Relaxed structures from a DFT study of atomic H adsorbed on Al/Ni-terminated NiAl(110) precovered with 8.5 O per nm²

They can include metastable forms and reference structures, such as a clean host or a free molecule. Learned potentials proposed many of the starting structures, and made any amorphous part.

A slab (Al32HNi32O8), relaxed in rev-vdW-DF2 with the first 32 atoms held:
73
Lattice="9.9787 0 0 -3.3262 9.408 0 0 0 20" pbc="T T F"
Ni 0 0 6
Al 2.495 0 6
Ni 4.989 0 6
Al 7.484 0 6
Al -0.832 2.352 6
Ni 1.663 2.352 6
Al 4.158 2.352 6
Ni 6.652 2.352 6
Ni -1.663 4.704 6
Al 0.832 4.704 6
Ni 3.326 4.704 6
Al 5.821 4.704 6
Al -2.495 7.056 6
Ni 0 7.056 6
Al 2.495 7.056 6
Ni 4.989 7.056 6
Al 0.832 1.176 8.037
Ni 3.326 1.176 8.037
Al 5.821 1.176 8.037
Ni 8.316 1.176 8.037
Ni 0 3.528 8.037
Al 2.495 3.528 8.037
Ni 4.989 3.528 8.037
Al 7.484 3.528 8.037
Al -0.832 5.88 8.037
Ni 1.663 5.88 8.037
Al 4.158 5.88 8.037
Ni 6.653 5.88 8.037
Ni -1.663 8.232 8.037
Al 0.832 8.232 8.037
Ni 3.326 8.232 8.037
Al 5.821 8.232 8.037
Al 2.49 0.003 10.047
Al 4.189 2.327 10.031
Al -0.773 2.406 9.972
Al 0.846 4.694 9.976
Al 5.822 4.698 10.03
Al 2.461 6.998 9.955
Al 7.454 7.08 10.019
Ni 6.645 2.338 10.101
Ni 1.722 2.358 10.148
Ni 3.367 4.647 10.133
Ni -1.677 4.762 10.098
Ni -0.037 7.074 10.107
Ni 4.98 7.059 10.086
Ni -3.315 9.388 10.134
Ni 1.648 9.4 10.117
Al 4.152 9.399 10.096
Ni 8.488 1.416 11.811
Ni 3.398 1.139 11.901
Ni 5.069 3.47 11.906
Ni 1.633 5.813 11.893
Ni 6.741 5.823 11.905
Ni 3.129 7.919 11.861
Ni -1.702 8.229 11.905
Ni 0 3.675 11.962
Al 7.552 3.556 12.303
Al -0.863 5.884 12.276
Al 0.768 1.262 12.523
Al 2.491 3.543 12.472
Al 4.108 5.87 12.526
Al 0.863 8.106 12.62
Al 5.597 8.366 12.748
Al 6.104 1.013 12.861
H 0.87 4.701 12.955
O 5.55 6.662 13.208
O 4.156 9.336 13.154
O 4.571 0.287 13.297
O 2.186 1.997 13.251
O 6.344 2.696 13.299
O 3.869 4.296 13.271
O -0.554 7.297 13.305
O -2.88 9.1 13.264

A slab (Al32HNi32O8), relaxed in rev-vdW-DF2 with the first 32 atoms held:
73
Lattice="9.9787 0 0 -3.3262 9.408 0 0 0 20" pbc="T T F"
Ni 0 0 6
Al 2.495 0 6
Ni 4.989 0 6
Al 7.484 0 6
Al -0.832 2.352 6
Ni 1.663 2.352 6
Al 4.158 2.352 6
Ni 6.652 2.352 6
Ni -1.663 4.704 6
Al 0.832 4.704 6
Ni 3.326 4.704 6
Al 5.821 4.704 6
Al -2.495 7.056 6
Ni 0 7.056 6
Al 2.495 7.056 6
Ni 4.989 7.056 6
Al 0.832 1.176 8.037
Ni 3.326 1.176 8.037
Al 5.821 1.176 8.037
Ni 8.316 1.176 8.037
Ni 0 3.528 8.037
Al 2.495 3.528 8.037
Ni 4.989 3.528 8.037
Al 7.484 3.528 8.037
Al -0.832 5.88 8.037
Ni 1.663 5.88 8.037
Al 4.158 5.88 8.037
Ni 6.653 5.88 8.037
Ni -1.663 8.232 8.037
Al 0.832 8.232 8.037
Ni 3.326 8.232 8.037
Al 5.821 8.232 8.037
Al 2.49 0.003 10.046
Al 4.19 2.327 10.03
Al -0.774 2.405 9.978
Al 0.846 4.695 9.976
Al 5.823 4.697 10.03
Al 2.461 6.998 9.96
Al 7.454 7.08 10.019
Ni 6.645 2.339 10.099
Ni 1.722 2.36 10.146
Ni 3.366 4.647 10.129
Ni -1.676 4.761 10.098
Ni -0.038 7.073 10.104
Ni 4.98 7.054 10.084
Ni -3.312 9.39 10.132
Ni 1.645 9.399 10.114
Al 4.152 9.397 10.089
Ni 8.473 1.394 11.805
Ni 3.395 1.142 11.9
Ni 5.068 3.47 11.906
Ni 1.633 5.815 11.892
Ni 6.742 5.821 11.906
Ni 3.144 7.938 11.856
Ni -1.702 8.229 11.904
Ni -0.003 3.678 11.961
Al 7.55 3.548 12.295
Al -0.862 5.885 12.279
Al 0.765 1.257 12.507
Al 2.487 3.546 12.471
Al 4.113 5.873 12.508
Al 0.865 8.116 12.596
Al 5.59 8.37 12.785
Al 6.112 1.013 12.901
H 0.87 4.701 12.959
O 2.178 1.998 13.244
O 5.553 6.658 13.211
O 4.156 9.336 13.207
O 4.569 0.291 13.297
O 6.342 2.704 13.307
O 3.866 4.303 13.264
O -0.544 7.303 13.297
O -2.876 9.1 13.266

A slab (Al32HNi32O8), relaxed in rev-vdW-DF2 with the first 32 atoms held:
73
Lattice="9.9787 0 0 -3.3262 9.408 0 0 0 20" pbc="T T F"
Ni 0 0 6
Al 2.495 0 6
Ni 4.989 0 6
Al 7.484 0 6
Al -0.832 2.352 6
Ni 1.663 2.352 6
Al 4.158 2.352 6
Ni 6.652 2.352 6
Ni -1.663 4.704 6
Al 0.832 4.704 6
Ni 3.326 4.704 6
Al 5.821 4.704 6
Al -2.495 7.056 6
Ni 0 7.056 6
Al 2.495 7.056 6
Ni 4.989 7.056 6
Al 0.832 1.176 8.037
Ni 3.326 1.176 8.037
Al 5.821 1.176 8.037
Ni 8.316 1.176 8.037
Ni 0 3.528 8.037
Al 2.495 3.528 8.037
Ni 4.989 3.528 8.037
Al 7.484 3.528 8.037
Al -0.832 5.88 8.037
Ni 1.663 5.88 8.037
Al 4.158 5.88 8.037
Ni 6.653 5.88 8.037
Ni -1.663 8.232 8.037
Al 0.832 8.232 8.037
Ni 3.326 8.232 8.037
Al 5.821 8.232 8.037
Al 2.468 0.018 10.003
Al 7.464 0.014 10.003
Al 4.128 2.373 10.016
Al 9.106 2.355 10.041
Al 0.801 4.724 10.022
Al 5.794 4.723 10.003
Al 2.477 7.094 10.042
Al 7.458 7.074 10.013
Ni 4.976 0.024 10.111
Ni 9.945 0.014 10.108
Ni 1.632 2.367 10.085
Ni 6.624 2.356 10.11
Ni 3.3 4.727 10.085
Ni 8.288 4.714 10.093
Ni -0.02 7.076 10.092
Ni 4.964 7.081 10.109
Ni 8.129 1.24 11.95
Ni 3.137 1.286 11.863
Ni -0.181 3.64 11.885
Ni 4.821 3.67 11.862
Ni 1.495 6.01 11.884
Ni 6.508 5.973 11.861
Ni -1.798 8.337 11.861
Ni 3.204 8.388 11.95
Al 0.751 1.255 12.428
Al 2.394 3.599 12.438
Al -0.927 5.948 12.447
Al 4.057 5.931 12.428
Al 5.615 1.324 12.478
Al 7.386 3.589 12.471
Al 0.744 8.305 12.47
Al 5.796 8.251 12.469
H 7.02 0.328 12.839
O 9.409 0.415 13.248
O 4.258 0.487 13.25
O 0.991 2.832 13.221
O 5.949 2.883 13.25
O 2.651 5.178 13.22
O 7.657 5.174 13.234
O -0.66 7.521 13.233
O 4.408 7.457 13.247

A slab (Al32HNi32O8), relaxed in rev-vdW-DF2 with the first 32 atoms held:
73
Lattice="9.9787 0 0 -3.3262 9.408 0 0 0 20" pbc="T T F"
Ni 0 0 6
Al 2.495 0 6
Ni 4.989 0 6
Al 7.484 0 6
Al -0.832 2.352 6
Ni 1.663 2.352 6
Al 4.158 2.352 6
Ni 6.652 2.352 6
Ni -1.663 4.704 6
Al 0.832 4.704 6
Ni 3.326 4.704 6
Al 5.821 4.704 6
Al -2.495 7.056 6
Ni 0 7.056 6
Al 2.495 7.056 6
Ni 4.989 7.056 6
Al 0.832 1.176 8.037
Ni 3.326 1.176 8.037
Al 5.821 1.176 8.037
Ni 8.316 1.176 8.037
Ni 0 3.528 8.037
Al 2.495 3.528 8.037
Ni 4.989 3.528 8.037
Al 7.484 3.528 8.037
Al -0.832 5.88 8.037
Ni 1.663 5.88 8.037
Al 4.158 5.88 8.037
Ni 6.653 5.88 8.037
Ni -1.663 8.232 8.037
Al 0.832 8.232 8.037
Ni 3.326 8.232 8.037
Al 5.821 8.232 8.037
Al 2.465 0.011 10.008
Al 7.449 0.034 10.012
Al 4.118 2.378 10.039
Al 9.106 2.377 10.017
Al 0.808 4.715 10.001
Al 5.782 4.733 10.034
Al 2.476 7.076 9.997
Al 7.46 7.079 10.011
Ni 4.966 0.006 10.093
Ni 9.948 0.024 10.084
Ni 1.637 2.359 10.116
Ni 6.587 2.4 10.143
Ni 8.302 4.725 10.093
Ni -0.034 7.078 10.062
Ni 4.971 7.081 10.114
Ni 3.287 4.737 10.186
Ni 3.133 1.239 11.871
Ni 8.174 1.274 11.872
Ni -0.152 3.641 11.876
Ni 4.886 3.607 11.921
Ni 1.508 6.001 11.854
Ni 6.514 6.037 11.87
Ni 3.182 8.345 11.865
Ni -1.855 8.366 11.874
Al 5.726 1.208 12.425
Al 7.42 3.601 12.43
Al 0.737 1.266 12.471
Al 2.336 3.724 12.484
Al -0.876 5.956 12.505
Al 3.847 5.958 12.543
Al 0.744 8.226 12.516
Al 5.701 8.286 12.468
O 4.323 0.436 13.204
O 9.322 0.46 13.234
O 7.661 5.186 13.204
O -0.741 7.57 13.241
O 6.135 2.713 13.252
O 1.029 2.831 13.271
O 3.747 4.38 13.346
H 1.722 6.011 13.35
O 4.329 7.488 13.277

A slab (Al32HNi32O8), relaxed in rev-vdW-DF2 with the first 32 atoms held:
73
Lattice="9.9787 0 0 -3.3262 9.408 0 0 0 20" pbc="T T F"
Ni 0 0 6
Al 2.495 0 6
Ni 4.989 0 6
Al 7.484 0 6
Al -0.832 2.352 6
Ni 1.663 2.352 6
Al 4.158 2.352 6
Ni 6.652 2.352 6
Ni -1.663 4.704 6
Al 0.832 4.704 6
Ni 3.326 4.704 6
Al 5.821 4.704 6
Al -2.495 7.056 6
Ni 0 7.056 6
Al 2.495 7.056 6
Ni 4.989 7.056 6
Al 0.832 1.176 8.037
Ni 3.326 1.176 8.037
Al 5.821 1.176 8.037
Ni 8.316 1.176 8.037
Ni 0 3.528 8.037
Al 2.495 3.528 8.037
Ni 4.989 3.528 8.037
Al 7.484 3.528 8.037
Al -0.832 5.88 8.037
Ni 1.663 5.88 8.037
Al 4.158 5.88 8.037
Ni 6.653 5.88 8.037
Ni -1.663 8.232 8.037
Al 0.832 8.232 8.037
Ni 3.326 8.232 8.037
Al 5.821 8.232 8.037
Al 4.16 9.406 9.925
Al 2.48 0.017 10.019
Al 4.126 2.374 10
Al 0.793 4.731 10.035
Al 5.8 4.713 10.019
Ni 4.987 0.045 10.065
Ni 9.973 -0.001 10.142
Ni 6.609 2.339 10.065
Ni 1.643 2.364 10.103
Al 9.109 2.352 10.052
Ni 3.308 4.719 10.103
Ni 8.27 4.71 10.149
Ni -0.021 7.097 10.149
Al 2.482 7.091 10.052
Ni 4.988 7.061 10.142
Al 7.474 7.063 10.052
Ni 8.144 1.102 11.857
Ni 3.206 1.3 11.861
Ni -0.109 3.581 11.902
Ni 4.833 3.6 11.861
Ni 6.563 5.893 11.909
Ni 1.577 5.965 11.902
Ni -1.705 8.312 11.909
Ni 3.339 8.418 11.857
Al 0.707 1.251 12.402
Al 7.462 3.499 12.449
Al -0.857 5.899 12.44
Al 4.046 5.972 12.402
Al 0.851 8.263 12.45
Al 5.743 1.231 12.46
Al 2.44 3.567 12.507
Al 5.742 8.288 12.56
H 7.385 0.07 12.995
O 4.337 0.458 13.204
O 6.004 2.814 13.204
O 7.807 5.04 13.248
O -0.486 7.424 13.248
O 1.049 2.763 13.276
O 2.735 5.146 13.276
O 5.344 6.746 13.311
O -2.916 9.178 13.311
